Relaxed surfaces of ZnP2O6 (C2/c)

Miller indices refer to the conventional cell with roughly a = 9.7 Å, b = 8.9 Å, c = 5.0 Å, beta = 108.5°. A slab's termination, or an adsorbate's site, needn't be the most stable one. Unless it was free, the lattice is the bulk crystal's, which may come from another functional.

A (110) slab (24 O, 8 P and 4 Zn atoms), relaxed in r2SCAN:
36
Lattice="4.9822 0 0 1.5425 6.4097 0 0 0 27.9438" pbc="T T F"
O 2.797 5.562 6.951
P 2.805 4.915 8.242
O 1.565 3.872 8.406
O 4.034 3.875 8.429
P 5.306 3.734 9.358
O 2.8 5.779 9.52
O 5.305 2.366 9.956
Zn 4.778 0.471 10.196
O 5.321 4.912 10.324
O 3.048 1.035 11.105
O 2.936 3.577 11.506
Zn 3.734 5.398 11.455
O 0.565 0.115 12.091
P 3.041 2.209 12.05
O 4.348 2.14 12.979
O 1.859 2.018 13.109
P 0.556 1.105 13.227
O 4.509 5.542 13.329
O 0.473 0.6 14.615
P 4.427 5.037 14.716
O 3.123 4.124 14.834
O 5.616 4.002 14.965
P 1.941 3.933 15.893
O 4.417 6.027 15.853
O 2.046 2.565 16.438
Zn 1.248 0.744 16.489
O 1.934 5.107 16.839
O 4.643 1.23 17.619
Zn 5.186 5.671 17.748
O 4.66 3.776 17.987
O 2.182 0.363 18.424
P 4.658 2.408 18.586
O 0.948 2.267 19.515
O 3.418 2.27 19.538
P 2.177 1.227 19.701
O 2.185 0.58 20.992

A (110) slab (24 O, 8 P and 4 Zn atoms), relaxed in r2SCAN:
36
Lattice="4.9822 0 0 1.5425 6.4097 0 0 0 26.0859" pbc="T T F"
O 2.846 0.905 6.867
O 3.108 3.51 7.12
Zn 3.562 5.417 7.552
P 2.923 2.134 7.71
O 0.435 0.024 7.958
O 1.604 2.198 8.639
O 4.101 1.996 8.806
P 0.437 1.125 8.973
O 4.52 5.471 9.242
O 0.539 0.751 10.407
P 4.423 5.001 10.647
O 3.116 4.087 10.747
O 5.613 3.968 10.876
P 1.932 3.932 11.808
O 4.42 6.013 11.756
Zn 1.244 0.73 12.259
O 2.017 2.582 12.41
O 1.927 5.142 12.702
O 4.597 1.268 13.384
O 4.508 3.828 13.676
Zn 5.28 5.68 13.827
O 2.105 0.396 14.33
P 4.592 2.477 14.278
O 0.911 2.442 15.21
O 3.409 2.323 15.339
P 2.101 1.409 15.439
O 5.985 5.659 15.679
O 2.005 0.939 16.844
P 6.087 5.285 17.113
O 2.424 4.413 17.28
O 4.921 4.212 17.447
O 6.089 6.385 18.128
P 3.602 4.276 18.376
Zn 2.963 0.993 18.534
O 3.417 2.9 18.966
O 3.679 5.505 19.219
